Relaxed structures from a DFT study of the reaction Ge-H* + SiMe3(NMe2) → Ge-SiMe3* + HNMe2 (ligand exchange on a hydrogen-ended surface) on Ge(100)-(2×1), with one H on each dimer atom

They can include metastable forms and reference structures, such as a clean host or a free molecule. Learned potentials proposed many of the starting structures, and made any amorphous part.

A slab (C5Ge56H39NSi), relaxed in r2SCAN+rVV10 with the first 32 atoms held:
102
Lattice="11.3135 0 0 0 11.3135 0 0 0 27.5" pbc="T T F"
H 3.677 0.849 6.007
H 9.331 0.846 6
H 4.808 1.98 6.007
H 10.467 1.982 6
H 0.846 3.674 6
H 6.505 3.677 6.007
H 1.982 4.811 6
H 7.637 4.808 6.007
H 3.674 6.503 6
H 9.334 6.505 6.007
H 4.811 7.639 6
H 10.465 7.637 6.007
H 0.849 9.334 6.007
H 6.503 9.331 6
H 1.98 10.465 6.007
H 7.639 10.467 6
Ge 2.828 0 6.937
Ge 8.485 0 6.937
Ge 0 2.828 6.937
Ge 5.657 2.828 6.937
Ge 2.828 5.657 6.937
Ge 8.485 5.657 6.937
Ge 0 8.485 6.937
Ge 5.657 8.485 6.937
Ge 1.414 1.414 8.352
Ge 7.071 1.414 8.352
Ge 4.243 4.243 8.352
Ge 9.899 4.243 8.352
Ge 1.414 7.071 8.352
Ge 7.071 7.071 8.352
Ge 4.243 9.899 8.352
Ge 9.899 9.899 8.352
Ge 11.291 0.022 9.758
Ge 8.507 2.805 9.756
Ge 2.807 2.85 9.759
Ge 0.021 5.636 9.758
Ge 5.634 5.679 9.758
Ge 2.851 8.463 9.756
Ge 8.463 8.508 9.759
Ge 5.679 11.291 9.758
Ge 4.244 1.413 11.084
Ge 7.071 4.239 11.081
Ge 9.899 7.071 11.085
Ge 1.416 9.899 11.081
Ge 9.897 1.414 11.253
Ge 1.413 4.244 11.254
Ge 4.242 7.073 11.253
Ge 7.07 9.902 11.256
Ge 5.66 2.825 12.447
Ge 8.483 5.653 12.44
Ge 0.004 8.486 12.443
Ge 2.83 11.311 12.445
Ge 8.486 0.001 12.717
Ge 11.31 2.83 12.711
Ge 2.827 5.66 12.713
Ge 5.655 8.486 12.714
Ge 1.493 1.33 13.995
Ge 6.991 1.498 14.013
Ge 4.325 4.162 13.996
Ge 9.815 4.327 14.002
Ge 7.156 6.99 13.994
Ge 1.331 7.155 14.006
Ge 9.98 9.811 13.999
Ge 4.158 9.98 14.009
Ge 5.115 0.54 15.259
Ge 3.351 2.303 15.252
Ge 7.953 3.367 15.267
Ge 6.185 5.13 15.256
Ge 10.774 6.195 15.258
Ge 9.009 7.956 15.259
Ge 2.293 9.019 15.268
Ge 0.527 10.785 15.258
H 5.469 0.18 16.712
H 2.975 2.678 16.697
H 8.331 3 16.712
H 5.798 5.502 16.699
H 11.153 5.816 16.702
H 8.626 8.346 16.699
H 2.67 8.644 16.714
H 0.157 11.179 16.697
H 8.613 10.954 16.965
H 6.205 8.149 17.356
C 8.523 11.248 18.015
H 7.867 6.489 18.138
H 10.789 8.758 18.075
H 6.221 9.768 18.065
H 7.539 0.39 18.151
H 9.265 0.715 18.204
C 6.406 8.715 18.279
N 7.767 8.507 18.719
C 8.041 7.121 19.023
H 5.673 8.386 19.029
C 10.583 9.213 19.048
Si 8.815 9.811 19.177
H 11.266 10.058 19.167
H 9.08 6.985 19.324
H 7.397 6.737 19.827
H 10.836 8.484 19.821
C 8.507 10.399 20.929
H 7.477 10.745 21.053
H 9.167 11.229 21.196
H 8.674 9.597 21.652

A slab (C5Ge56H39NSi), relaxed in r2SCAN+rVV10 with the first 32 atoms held:
102
Lattice="11.3135 0 0 0 11.3135 0 0 0 27.5" pbc="T T F"
H 3.677 0.849 6.007
H 9.331 0.846 6
H 4.808 1.98 6.007
H 10.467 1.982 6
H 0.846 3.674 6
H 6.505 3.677 6.007
H 1.982 4.811 6
H 7.637 4.808 6.007
H 3.674 6.503 6
H 9.334 6.505 6.007
H 4.811 7.639 6
H 10.465 7.637 6.007
H 0.849 9.334 6.007
H 6.503 9.331 6
H 1.98 10.465 6.007
H 7.639 10.467 6
Ge 2.828 0 6.937
Ge 8.485 0 6.937
Ge 0 2.828 6.937
Ge 5.657 2.828 6.937
Ge 2.828 5.657 6.937
Ge 8.485 5.657 6.937
Ge 0 8.485 6.937
Ge 5.657 8.485 6.937
Ge 1.414 1.414 8.352
Ge 7.071 1.414 8.352
Ge 4.243 4.243 8.352
Ge 9.899 4.243 8.352
Ge 1.414 7.071 8.352
Ge 7.071 7.071 8.352
Ge 4.243 9.899 8.352
Ge 9.899 9.899 8.352
Ge 11.291 0.023 9.758
Ge 8.507 2.805 9.755
Ge 2.806 2.851 9.759
Ge 0.021 5.636 9.758
Ge 5.635 5.679 9.758
Ge 2.851 8.463 9.755
Ge 8.463 8.508 9.759
Ge 5.679 11.291 9.758
Ge 4.244 1.413 11.085
Ge 7.071 4.239 11.08
Ge 9.899 7.071 11.086
Ge 1.416 9.899 11.08
Ge 9.897 1.415 11.253
Ge 1.412 4.244 11.254
Ge 4.242 7.073 11.252
Ge 7.071 9.901 11.256
Ge 5.66 2.826 12.446
Ge 8.482 5.653 12.442
Ge 0.005 8.487 12.443
Ge 2.828 11.312 12.444
Ge 8.486 0.002 12.717
Ge 11.309 2.83 12.712
Ge 2.827 5.661 12.71
Ge 5.656 8.486 12.714
Ge 1.491 1.331 13.996
Ge 6.991 1.499 14.013
Ge 4.325 4.164 13.994
Ge 9.814 4.327 14.004
Ge 7.156 6.99 13.996
Ge 1.332 7.155 14.006
Ge 9.982 9.813 13.997
Ge 4.157 9.98 14.005
Ge 3.35 2.307 15.25
Ge 5.112 0.542 15.253
Ge 7.952 3.367 15.269
Ge 6.184 5.13 15.257
Ge 10.775 6.196 15.258
Ge 9.011 7.958 15.257
Ge 2.295 9.018 15.268
Ge 0.529 10.784 15.259
H 5.46 0.182 16.706
H 2.978 2.679 16.696
H 8.328 2.999 16.715
H 5.793 5.501 16.699
H 11.15 5.821 16.705
H 8.633 8.358 16.695
H 2.671 8.644 16.714
H 0.16 11.173 16.701
H 8.627 10.923 16.914
H 6.208 8.187 17.239
C 8.466 11.255 17.944
H 7.472 0.392 17.998
H 6.128 9.771 18.022
H 7.88 6.533 18.085
H 9.188 0.737 18.151
C 6.34 8.716 18.197
H 10.731 8.796 18.212
N 7.681 8.533 18.707
H 5.58 8.327 18.89
C 7.978 7.148 18.993
C 10.47 9.277 19.158
Si 8.694 9.861 19.172
H 11.137 10.134 19.286
H 8.998 7.035 19.359
H 7.293 6.728 19.744
H 10.691 8.575 19.965
C 8.275 10.516 20.876
H 7.237 10.857 20.919
H 8.91 0.051 21.147
H 8.401 9.748 21.643

A slab (C5Ge56H39NSi), relaxed in r2SCAN+rVV10 with the first 32 atoms held:
102
Lattice="11.3135 0 0 0 11.3135 0 0 0 27.5" pbc="T T F"
H 3.677 0.848 6.007
H 9.331 0.846 6
H 4.808 1.98 6.007
H 10.467 1.982 6
H 0.846 3.674 6
H 6.505 3.677 6.007
H 1.982 4.811 6
H 7.637 4.808 6.007
H 3.674 6.503 6
H 9.334 6.505 6.007
H 4.811 7.639 6
H 10.465 7.637 6.007
H 0.848 9.334 6.007
H 6.503 9.331 6
H 1.98 10.465 6.007
H 7.639 10.467 6
Ge 2.828 0 6.937
Ge 8.485 0 6.937
Ge 0 2.828 6.937
Ge 5.657 2.828 6.937
Ge 2.828 5.657 6.937
Ge 8.485 5.657 6.937
Ge 0 8.485 6.937
Ge 5.657 8.485 6.937
Ge 1.414 1.414 8.352
Ge 7.071 1.414 8.352
Ge 4.243 4.243 8.352
Ge 9.899 4.243 8.352
Ge 1.414 7.071 8.352
Ge 7.071 7.071 8.352
Ge 4.243 9.899 8.352
Ge 9.899 9.899 8.352
Ge 11.291 0.022 9.758
Ge 8.507 2.806 9.756
Ge 2.806 2.85 9.759
Ge 0.021 5.636 9.758
Ge 5.634 5.68 9.758
Ge 2.852 8.463 9.756
Ge 8.462 8.508 9.76
Ge 5.679 11.291 9.758
Ge 4.243 1.412 11.084
Ge 7.071 4.241 11.08
Ge 9.899 7.071 11.085
Ge 1.418 9.9 11.08
Ge 9.898 1.415 11.253
Ge 1.413 4.244 11.253
Ge 4.242 7.073 11.254
Ge 7.068 9.9 11.256
Ge 5.658 2.827 12.443
Ge 8.484 5.653 12.443
Ge 0.004 8.488 12.44
Ge 2.831 11.31 12.447
Ge 8.484 0.002 12.713
Ge 11.31 2.83 12.712
Ge 2.827 5.66 12.711
Ge 5.655 8.485 12.718
Ge 1.495 1.333 13.994
Ge 6.989 1.499 14.006
Ge 4.326 4.164 13.995
Ge 9.816 4.326 14.004
Ge 7.159 6.99 13.998
Ge 1.33 7.156 14.002
Ge 9.98 9.815 13.992
Ge 4.157 9.979 14.014
Ge 5.118 0.541 15.257
Ge 3.354 2.305 15.252
Ge 7.952 3.364 15.266
Ge 6.186 5.13 15.257
Ge 10.775 6.197 15.256
Ge 9.013 7.962 15.257
Ge 2.287 9.019 15.269
Ge 0.525 10.788 15.254
H 5.48 0.185 16.709
H 2.979 2.68 16.697
H 8.328 2.986 16.71
H 5.793 5.501 16.698
H 11.155 5.818 16.7
H 8.623 8.345 16.697
H 2.646 8.644 16.718
H 0.152 11.176 16.696
H 6.036 8.397 16.984
H 8.826 10.767 17.364
C 5.736 8.458 18.035
H 8.218 6.181 18.094
H 10.488 9.096 18.118
H 7.217 10.756 18.095
H 4.966 7.7 18.204
H 5.266 9.432 18.192
C 8.272 10.568 18.295
N 8.48 9.206 18.733
C 9.87 8.923 19.013
H 8.614 11.3 19.04
C 7.767 6.391 19.068
H 6.921 5.711 19.194
Si 7.175 8.162 19.195
H 10.004 7.882 19.308
H 8.499 6.14 19.839
H 10.271 9.562 19.812
C 6.588 8.474 20.947
H 6.247 9.505 21.07
H 5.755 7.818 21.213
H 7.389 8.302 21.671

A slab (C3Ge56H32Si), relaxed in r2SCAN+rVV10 with the first 32 atoms held:
92
Lattice="11.3135 0 0 0 11.3135 0 0 0 27.5" pbc="T T F"
H 3.677 0.849 6.007
H 9.331 0.846 6
H 4.808 1.98 6.007
H 10.467 1.982 6
H 0.846 3.674 6
H 6.505 3.677 6.007
H 1.982 4.811 6
H 7.637 4.808 6.007
H 3.674 6.503 6
H 9.334 6.505 6.007
H 4.811 7.639 6
H 10.465 7.637 6.007
H 0.849 9.334 6.007
H 6.503 9.331 6
H 1.98 10.465 6.007
H 7.639 10.467 6
Ge 2.828 0 6.937
Ge 8.485 0 6.937
Ge 0 2.828 6.937
Ge 5.657 2.828 6.937
Ge 2.828 5.657 6.937
Ge 8.485 5.657 6.937
Ge 0 8.485 6.937
Ge 5.657 8.485 6.937
Ge 1.414 1.414 8.352
Ge 7.071 1.414 8.352
Ge 4.243 4.243 8.352
Ge 9.899 4.243 8.352
Ge 1.414 7.071 8.352
Ge 7.071 7.071 8.352
Ge 4.243 9.899 8.352
Ge 9.899 9.899 8.352
Ge 11.291 0.023 9.76
Ge 8.507 2.807 9.758
Ge 2.806 2.851 9.757
Ge 0.021 5.636 9.757
Ge 5.633 5.679 9.76
Ge 2.85 8.464 9.757
Ge 8.464 8.506 9.758
Ge 5.683 11.288 9.755
Ge 4.245 1.411 11.075
Ge 7.073 4.244 11.085
Ge 9.899 7.071 11.085
Ge 1.413 9.897 11.084
Ge 9.897 1.417 11.257
Ge 1.412 4.244 11.251
Ge 4.24 7.073 11.257
Ge 7.073 9.898 11.255
Ge 2.833 -0.001 12.438
Ge 5.657 2.823 12.438
Ge 8.485 5.659 12.449
Ge 11.312 8.484 12.448
Ge 11.311 2.837 12.714
Ge 2.82 5.659 12.714
Ge 5.662 8.481 12.716
Ge 8.49 11.308 12.716
Ge 1.497 1.333 13.987
Ge 6.988 1.492 14
Ge 4.324 4.159 13.987
Ge 9.818 4.338 14.012
Ge 7.172 7.001 14.009
Ge 1.319 7.151 14.012
Ge 9.97 9.797 14.008
Ge 4.164 9.982 13.998
Ge 3.352 2.304 15.249
Ge 6.189 5.12 15.24
Ge 0.538 10.78 15.24
Ge 5.114 0.541 15.256
Ge 7.953 3.357 15.253
Ge 10.753 6.217 15.284
Ge 8.979 7.993 15.348
Ge 2.301 9.016 15.253
H 5.475 0.177 16.708
H 2.976 2.68 16.693
H 8.321 2.98 16.701
H 5.791 5.439 16.692
H 11.163 5.809 16.713
H 2.678 8.649 16.7
H 5.827 8.822 16.744
H 8.089 11.145 16.681
H 0.22 11.175 16.692
Si 8.208 8.787 17.484
C 6.372 8.448 17.616
C 8.494 10.636 17.56
H 9.554 10.881 17.629
H 6.159 7.382 17.709
H 7.992 11.05 18.44
H 5.968 8.954 18.498
H 8.992 6.835 18.807
C 9.145 7.915 18.848
H 10.218 8.103 18.773
H 8.81 8.266 19.829

A slab (C3Ge56H32Si), relaxed in r2SCAN+rVV10 with the first 32 atoms held:
92
Lattice="11.3135 0 0 0 11.3135 0 0 0 27.5" pbc="T T F"
H 3.677 0.849 6.007
H 9.331 0.846 6
H 4.808 1.98 6.007
H 10.467 1.982 6
H 0.846 3.674 6
H 6.505 3.677 6.007
H 1.982 4.811 6
H 7.637 4.808 6.007
H 3.674 6.503 6
H 9.334 6.505 6.007
H 4.811 7.639 6
H 10.465 7.637 6.007
H 0.849 9.334 6.007
H 6.503 9.331 6
H 1.98 10.465 6.007
H 7.639 10.467 6
Ge 2.828 0 6.937
Ge 8.485 0 6.937
Ge 0 2.828 6.937
Ge 5.657 2.828 6.937
Ge 2.828 5.657 6.937
Ge 8.485 5.657 6.937
Ge 0 8.485 6.937
Ge 5.657 8.485 6.937
Ge 1.414 1.414 8.352
Ge 7.071 1.414 8.352
Ge 4.243 4.243 8.352
Ge 9.899 4.243 8.352
Ge 1.414 7.071 8.352
Ge 7.071 7.071 8.352
Ge 4.243 9.899 8.352
Ge 9.899 9.899 8.352
Ge 11.292 0.021 9.759
Ge 8.508 2.803 9.757
Ge 2.806 2.85 9.757
Ge 0.021 5.637 9.757
Ge 5.633 5.681 9.758
Ge 2.849 8.465 9.759
Ge 8.463 8.507 9.759
Ge 5.682 11.289 9.757
Ge 4.244 1.411 11.078
Ge 7.072 4.243 11.077
Ge 9.9 7.073 11.087
Ge 1.411 9.898 11.09
Ge 9.896 1.41 11.255
Ge 1.414 4.245 11.25
Ge 4.244 7.078 11.255
Ge 7.071 9.897 11.257
Ge 5.656 2.829 12.434
Ge 8.486 5.653 12.441
Ge 2.835 11.31 12.445
Ge 11.305 8.489 12.457
Ge 11.312 2.83 12.705
Ge 2.825 5.665 12.708
Ge 5.663 8.483 12.725
Ge 8.487 11.305 12.721
Ge 1.493 1.331 13.987
Ge 6.988 1.499 13.994
Ge 4.324 4.166 13.984
Ge 9.822 4.328 13.998
Ge 7.179 6.993 14.003
Ge 1.329 7.157 14.006
Ge 9.963 9.798 14.031
Ge 4.165 9.986 14.015
Ge 3.343 2.317 15.243
Ge 7.959 3.357 15.249
Ge 6.194 5.119 15.239
Ge 5.112 0.565 15.255
Ge 10.774 6.197 15.261
Ge 8.994 7.959 15.349
Ge 2.296 9.021 15.265
Ge 0.53 10.788 15.255
H 5.482 0.241 16.713
H 2.968 2.695 16.687
H 8.328 2.981 16.697
H 5.806 5.449 16.693
H 11.186 5.78 16.687
H 2.671 8.645 16.71
H 0.191 11.198 16.699
H 6.075 9.371 16.765
H 5.867 7.679 17.221
C 6.363 8.612 17.495
Si 8.22 8.403 17.575
H 8.798 10.822 17.594
H 8.214 6.011 18.249
C 9.02 9.962 18.23
H 10.105 9.864 18.291
H 5.975 8.928 18.469
C 8.654 6.929 18.644
H 9.734 6.781 18.709
H 8.644 10.182 19.234
H 8.271 7.075 19.659

A slab (C3Ge56H32Si), relaxed in r2SCAN+rVV10 with the first 32 atoms held:
92
Lattice="11.3135 0 0 0 11.3135 0 0 0 27.5" pbc="T T F"
H 3.677 0.849 6.007
H 9.331 0.846 6
H 4.808 1.98 6.007
H 10.467 1.982 6
H 0.846 3.674 6
H 6.505 3.677 6.007
H 1.982 4.811 6
H 7.637 4.808 6.007
H 3.674 6.503 6
H 9.334 6.505 6.007
H 4.811 7.639 6
H 10.465 7.637 6.007
H 0.849 9.334 6.007
H 6.503 9.331 6
H 1.98 10.465 6.007
H 7.639 10.467 6
Ge 2.828 0 6.937
Ge 8.485 0 6.937
Ge 0 2.828 6.937
Ge 5.657 2.828 6.937
Ge 2.828 5.657 6.937
Ge 8.485 5.657 6.937
Ge 0 8.485 6.937
Ge 5.657 8.485 6.937
Ge 1.414 1.414 8.352
Ge 7.071 1.414 8.352
Ge 4.243 4.243 8.352
Ge 9.899 4.243 8.352
Ge 1.414 7.071 8.352
Ge 7.071 7.071 8.352
Ge 4.243 9.899 8.352
Ge 9.899 9.899 8.352
Ge 11.292 0.022 9.759
Ge 8.508 2.803 9.756
Ge 2.806 2.85 9.757
Ge 0.021 5.637 9.757
Ge 5.634 5.681 9.757
Ge 2.849 8.465 9.759
Ge 8.463 8.507 9.759
Ge 5.682 11.289 9.757
Ge 4.244 1.411 11.078
Ge 7.072 4.243 11.076
Ge 9.9 7.073 11.086
Ge 1.411 9.898 11.089
Ge 1.413 4.245 11.249
Ge 9.896 1.41 11.254
Ge 4.245 7.079 11.254
Ge 7.07 9.898 11.257
Ge 5.657 2.829 12.433
Ge 8.486 5.652 12.44
Ge 2.835 11.31 12.444
Ge 11.305 8.49 12.456
Ge 11.311 2.829 12.704
Ge 2.826 5.666 12.705
Ge 5.663 8.484 12.725
Ge 8.487 11.305 12.721
Ge 1.492 1.332 13.985
Ge 6.988 1.501 13.994
Ge 4.324 4.168 13.982
Ge 9.822 4.328 13.997
Ge 7.181 6.994 14.002
Ge 1.331 7.158 14.003
Ge 9.964 9.799 14.03
Ge 4.165 9.986 14.016
Ge 3.342 2.319 15.24
Ge 6.192 5.121 15.238
Ge 5.11 0.568 15.253
Ge 7.958 3.359 15.25
Ge 10.777 6.197 15.257
Ge 8.997 7.958 15.346
Ge 2.294 9.022 15.265
Ge 0.529 10.791 15.254
H 5.477 0.247 16.713
H 2.968 2.695 16.685
H 8.326 2.986 16.699
H 5.802 5.455 16.69
H 11.188 5.785 16.683
H 2.662 8.644 16.713
H 0.191 11.2 16.698
H 6.122 9.434 16.819
H 5.862 7.727 17.182
C 6.383 8.629 17.507
Si 8.234 8.362 17.582
H 8.89 10.759 17.683
H 8.192 5.941 18.152
C 9.081 9.871 18.29
H 10.162 9.734 18.35
H 6 8.902 18.496
C 8.62 6.84 18.602
H 9.696 6.685 18.702
H 8.71 10.07 19.3
H 8.197 6.944 19.605

A slab (C3Ge56H32Si), relaxed in r2SCAN+rVV10 with the first 32 atoms held:
92
Lattice="11.3135 0 0 0 11.3135 0 0 0 27.5" pbc="T T F"
H 3.677 0.848 6.007
H 9.331 0.846 6
H 4.808 1.98 6.007
H 10.467 1.982 6
H 0.846 3.674 6
H 6.505 3.677 6.007
H 1.982 4.811 6
H 7.637 4.808 6.007
H 3.674 6.503 6
H 9.334 6.505 6.007
H 4.811 7.639 6
H 10.465 7.637 6.007
H 0.848 9.334 6.007
H 6.503 9.331 6
H 1.98 10.465 6.007
H 7.639 10.467 6
Ge 2.828 0 6.937
Ge 8.485 0 6.937
Ge 0 2.828 6.937
Ge 5.657 2.828 6.937
Ge 2.828 5.657 6.937
Ge 8.485 5.657 6.937
Ge 0 8.485 6.937
Ge 5.657 8.485 6.937
Ge 1.414 1.414 8.352
Ge 7.071 1.414 8.352
Ge 4.243 4.243 8.352
Ge 9.899 4.243 8.352
Ge 1.414 7.071 8.352
Ge 7.071 7.071 8.352
Ge 4.243 9.899 8.352
Ge 9.899 9.899 8.352
Ge 11.29 0.023 9.76
Ge 8.507 2.807 9.758
Ge 2.806 2.851 9.757
Ge 0.021 5.636 9.757
Ge 5.633 5.68 9.76
Ge 2.85 8.464 9.758
Ge 8.463 8.506 9.758
Ge 5.683 11.288 9.755
Ge 4.246 1.411 11.074
Ge 7.073 4.244 11.084
Ge 9.9 7.071 11.085
Ge 1.413 9.897 11.084
Ge 9.897 1.417 11.256
Ge 1.413 4.245 11.25
Ge 4.239 7.074 11.257
Ge 7.073 9.898 11.255
Ge 2.833 0 12.436
Ge 5.657 2.824 12.436
Ge 8.485 5.659 12.448
Ge 11.312 8.485 12.448
Ge 11.311 2.837 12.713
Ge 2.819 5.66 12.713
Ge 5.662 8.481 12.716
Ge 8.49 11.308 12.716
Ge 1.497 1.333 13.985
Ge 6.989 1.493 13.997
Ge 4.323 4.16 13.985
Ge 9.82 4.339 14.011
Ge 7.173 7.001 14.008
Ge 1.319 7.152 14.012
Ge 9.97 9.798 14.009
Ge 4.164 9.982 13.997
Ge 3.352 2.305 15.246
Ge 6.189 5.119 15.238
Ge 0.538 10.781 15.239
Ge 5.114 0.543 15.254
Ge 7.954 3.357 15.251
Ge 10.753 6.218 15.284
Ge 8.977 7.993 15.348
Ge 2.301 9.017 15.252
H 5.477 0.181 16.706
H 2.975 2.681 16.69
H 8.322 2.981 16.699
H 5.792 5.437 16.691
H 11.16 5.812 16.714
H 2.678 8.651 16.7
H 5.828 8.878 16.733
H 8.094 11.143 16.728
H 0.221 11.179 16.691
Si 8.2 8.773 17.487
H 6.124 7.399 17.649
C 6.357 8.462 17.595
C 8.512 10.616 17.59
H 9.576 10.848 17.639
H 5.954 8.945 18.491
H 8.033 11.021 18.487
H 8.931 6.79 18.793
C 9.108 7.866 18.848
H 10.185 8.03 18.782
H 8.774 8.213 19.83

A slab (C3Ge56H32Si), relaxed in r2SCAN+rVV10 with the first 32 atoms held:
92
Lattice="11.3135 0 0 0 11.3135 0 0 0 27.5" pbc="T T F"
H 3.677 0.849 6.007
H 9.331 0.846 6
H 4.808 1.98 6.007
H 10.467 1.982 6
H 0.846 3.674 6
H 6.505 3.677 6.007
H 1.982 4.811 6
H 7.637 4.808 6.007
H 3.674 6.503 6
H 9.334 6.505 6.007
H 4.811 7.639 6
H 10.465 7.637 6.007
H 0.849 9.334 6.007
H 6.503 9.331 6
H 1.98 10.465 6.007
H 7.639 10.467 6
Ge 2.828 0 6.937
Ge 8.485 0 6.937
Ge 0 2.828 6.937
Ge 5.657 2.828 6.937
Ge 2.828 5.657 6.937
Ge 8.485 5.657 6.937
Ge 0 8.485 6.937
Ge 5.657 8.485 6.937
Ge 1.414 1.414 8.352
Ge 7.071 1.414 8.352
Ge 4.243 4.243 8.352
Ge 9.899 4.243 8.352
Ge 1.414 7.071 8.352
Ge 7.071 7.071 8.352
Ge 4.243 9.899 8.352
Ge 9.899 9.899 8.352
Ge 11.289 0.024 9.758
Ge 8.505 2.808 9.759
Ge 2.806 2.851 9.757
Ge 0.02 5.636 9.757
Ge 5.635 5.678 9.759
Ge 2.853 8.463 9.756
Ge 8.463 8.507 9.759
Ge 5.681 11.289 9.756
Ge 4.246 1.413 11.078
Ge 7.073 4.246 11.089
Ge 9.898 7.07 11.086
Ge 1.414 9.898 11.076
Ge 1.411 4.244 11.25
Ge 9.892 1.413 11.255
Ge 4.246 7.074 11.255
Ge 7.073 9.9 11.256
Ge 2.828 0 12.433
Ge 5.659 2.823 12.444
Ge 0.005 8.484 12.439
Ge 8.482 5.665 12.456
Ge 11.304 2.832 12.707
Ge 2.826 5.659 12.705
Ge 5.665 8.484 12.719
Ge 8.487 11.307 12.724
Ge 1.489 1.333 13.982
Ge 6.983 1.492 14.014
Ge 4.324 4.165 13.987
Ge 9.814 4.329 14.006
Ge 7.172 7.008 14.028
Ge 1.328 7.148 13.998
Ge 9.977 9.79 14.001
Ge 4.158 9.982 13.992
Ge 3.338 2.314 15.241
Ge 2.299 9.012 15.248
Ge 0.537 10.777 15.237
Ge 5.09 0.546 15.253
Ge 7.948 3.362 15.263
Ge 6.182 5.128 15.254
Ge 10.771 6.199 15.262
Ge 9.009 7.976 15.346
H 5.413 0.177 16.712
H 2.962 2.686 16.686
H 8.324 2.988 16.709
H 5.776 5.471 16.698
H 11.185 5.793 16.69
H 2.675 8.645 16.697
H 7.63 10.909 16.662
H 0.208 11.165 16.691
H 9.298 11.128 17.192
C 8.353 10.639 17.433
H 6.142 8.201 17.576
Si 8.56 8.783 17.558
C 6.997 8.002 18.227
H 10.959 8.749 18.205
H 7.098 6.919 18.323
H 7.993 11.049 18.382
C 10.031 8.37 18.64
H 10.141 7.293 18.774
H 6.768 8.41 19.216
H 9.915 8.826 19.627
